Relaxed structures from a DFT study of these cases:
- Zr on Al's site paired with interstitial Al in ZrAl (Cmcm)
- interstitial Zr in ZrAl (Cmcm)
- Zr on Al's site in ZrAl (Cmcm)
- Al on Zr's site in ZrAl (Cmcm)
- Zr vacancy in ZrAl (Cmcm)
- Al vacancy in ZrAl (Cmcm)

They can include metastable forms and reference structures, such as a clean host or a free molecule. Learned potentials proposed many of the starting structures, and made any amorphous part.

A periodic cell (Al49Zr47), relaxed in r2SCAN:
96
Lattice="-10.1082 0 8.5506 -10.1082 0 -8.5506 0 -10.9038 8.5506" pbc="T T T"
Zr -10.07 -1.729 -5.287
Al -10.111 -6.216 -3.208
Zr -11.789 -3.716 -3.201
Zr -8.413 -3.708 -3.191
Al -15.118 -0.765 -3.197
Al -11.834 -0.793 -3.203
Al -8.226 -0.788 -3.179
Al -5.252 -0.788 -3.18
Zr -11.792 -7.198 -1.07
Zr -8.433 -7.196 -1.07
Al -6.739 -4.769 -1.07
Al -13.481 -4.7 -1.07
Al -10.104 -4.659 -1.07
Al -6.739 -2.09 -1.07
Zr -13.498 -1.775 -1.07
Zr -16.847 -1.704 -1.07
Zr -10.014 -1.692 -1.07
Zr -3.464 -1.692 -1.07
Al -8.226 -0.788 1.039
Al -5.252 -0.788 1.04
Zr -10.114 -9.142 1.064
Al -13.482 -6.253 1.069
Al -10.111 -6.215 1.068
Al -6.739 -6.239 1.074
Zr -15.159 -3.705 1.066
Zr -11.789 -3.716 1.061
Zr -8.413 -3.708 1.051
Zr -5.065 -3.708 1.051
Al -18.576 -0.765 1.057
Al -15.118 -0.765 1.057
Al -11.834 -0.793 1.063
Al -1.644 -0.792 1.063
Zr -16.847 -1.732 3.099
Zr -10.07 -1.729 3.146
Zr -3.407 -1.729 3.146
Al -11.793 -10.132 3.205
Al -8.434 -10.133 3.195
Zr -15.167 -7.188 3.212
Zr -11.793 -7.196 3.205
Zr -8.419 -7.188 3.199
Zr -5.059 -7.188 3.199
Al -16.847 -4.658 3.217
Al -13.476 -4.672 3.202
Al -10.11 -4.672 3.209
Al -6.739 -4.658 3.194
Al -3.368 -4.672 3.209
Zr -13.515 -1.729 3.264
Zr -6.739 -1.733 3.311
Zr -6.739 -9.062 5.247
Zr -16.847 -9.185 5.337
Zr -13.471 -9.142 5.346
Al -10.104 -6.253 5.342
Al -3.374 -6.253 5.342
Al -16.847 -6.239 5.337
Al -13.476 -6.215 5.343
Al -6.739 -6.184 5.337
Zr -11.797 -3.716 5.35
Zr -8.428 -3.705 5.345
Zr -5.05 -3.705 5.345
Al -11.752 -0.792 5.348
Zr -10.067 -9.235 5.384
Zr -3.41 -9.235 5.384
Zr -15.173 -3.708 5.36
Al -8.467 -0.765 5.354
Al -18.546 -10.121 7.481
Al -15.148 -10.12 7.481
Al -11.825 -10.147 7.481
Al -8.26 -10.112 7.481
Al -5.217 -10.112 7.481
Al -1.652 -10.146 7.481
Zr -15.153 -7.196 7.481
Zr -11.794 -7.198 7.481
Zr -8.399 -7.179 7.481
Zr -5.079 -7.179 7.481
Al -13.482 -4.659 7.481
Al -10.105 -4.7 7.48
Al -6.739 -4.647 7.481
Zr -10.088 -1.775 7.481
Zr -16.847 -9.185 9.624
Zr -10.068 -9.235 9.577
Zr -3.41 -9.235 9.577
Zr -13.471 -9.142 9.615
Al -10.104 -6.253 9.619
Al -13.475 -6.215 9.619
Al -6.739 -6.183 9.624
Zr -11.797 -3.716 9.612
Zr -8.428 -3.705 9.616
Zr -6.739 -9.062 9.714
Al -15.151 -10.133 11.746
Al -11.793 -10.132 11.756
Al -8.434 -10.133 11.766
Al -5.043 -10.133 11.766
Zr -11.793 -7.196 11.756
Zr -8.419 -7.188 11.762
Al -10.11 -4.672 11.752
Zr -10.114 -9.142 13.897

A periodic cell (Al47Zr49), relaxed in r2SCAN:
96
Lattice="-10.1082 0 8.5506 -10.1082 0 -8.5506 0 -10.9038 8.5506" pbc="T T T"
Zr -10.109 -1.75 -5.358
Zr -8.473 -3.704 -3.293
Al -10.126 -6.237 -3.218
Zr -11.772 -3.72 -3.175
Al -15.156 -0.773 -3.201
Al -11.768 -0.785 -3.197
Al -8.442 -0.749 -3.229
Al -5.035 -0.749 -3.23
Zr -11.785 -7.181 -1.069
Zr -8.406 -7.189 -1.069
Al -13.5 -4.674 -1.069
Al -10.045 -4.696 -1.069
Zr -6.739 -4.51 -1.069
Zr -10.044 -1.793 -1.069
Zr -3.433 -1.793 -1.069
Zr -16.847 -1.737 -1.069
Zr -13.478 -1.739 -1.069
Zr -6.738 -1.582 -1.069
Zr -11.772 -3.72 1.037
Zr -10.113 -9.167 1.059
Al -13.457 -6.223 1.058
Al -10.126 -6.237 1.079
Al -6.739 -6.234 1.124
Zr -15.161 -3.714 1.07
Al -18.537 -0.774 1.062
Al -15.156 -0.773 1.062
Al -11.768 -0.785 1.058
Al -1.709 -0.785 1.058
Al -8.442 -0.749 1.091
Al -5.035 -0.749 1.091
Zr -8.473 -3.704 1.155
Zr -5.004 -3.705 1.155
Al -11.792 -10.146 3.206
Al -8.43 -10.123 3.197
Zr -15.147 -7.189 3.179
Zr -11.792 -7.217 3.206
Zr -8.438 -7.189 3.234
Zr -5.039 -7.189 3.233
Al -16.847 -4.684 3.178
Al -13.43 -4.689 3.184
Al -10.155 -4.688 3.228
Al -6.739 -4.684 3.234
Al -3.322 -4.688 3.228
Zr -16.847 -1.73 3.181
Zr -13.476 -1.75 3.193
Zr -10.109 -1.75 3.219
Zr -6.739 -1.73 3.232
Zr -3.368 -1.75 3.22
Zr -16.847 -9.172 5.334
Zr -10.114 -9.149 5.327
Zr -3.363 -9.149 5.327
Al -16.846 -6.234 5.288
Al -13.459 -6.238 5.333
Zr -15.112 -3.704 5.257
Zr -8.424 -3.714 5.343
Zr -5.053 -3.714 5.343
Al -8.429 -0.774 5.35
Zr -13.472 -9.167 5.353
Zr -6.739 -9.18 5.36
Al -10.128 -6.222 5.355
Al -6.738 -6.235 5.356
Al -3.349 -6.223 5.355
Zr -11.813 -3.72 5.375
Al -11.817 -0.785 5.354
Al -18.525 -10.127 7.481
Al -15.169 -10.127 7.481
Al -11.761 -10.136 7.481
Al -8.477 -10.112 7.481
Al -5 -10.112 7.481
Al -1.716 -10.136 7.481
Zr -15.179 -7.188 7.482
Zr -11.8 -7.182 7.481
Zr -8.431 -7.191 7.481
Zr -5.046 -7.191 7.481
Al -13.54 -4.696 7.481
Al -10.086 -4.674 7.481
Al -6.738 -4.678 7.481
Zr -10.107 -1.739 7.481
Zr -16.847 -9.172 9.629
Zr -13.472 -9.167 9.61
Zr -6.739 -9.18 9.603
Zr -10.114 -9.149 9.636
Zr -3.363 -9.149 9.636
Al -13.458 -6.238 9.63
Al -10.128 -6.222 9.608
Al -6.739 -6.235 9.607
Zr -11.813 -3.72 9.588
Zr -8.424 -3.714 9.62
Al -15.156 -10.123 11.748
Zr -8.438 -7.189 11.729
Al -10.155 -4.688 11.734
Al -11.792 -10.147 11.757
Al -8.43 -10.123 11.766
Al -5.047 -10.123 11.766
Zr -11.792 -7.217 11.757
Zr -10.113 -9.166 13.904
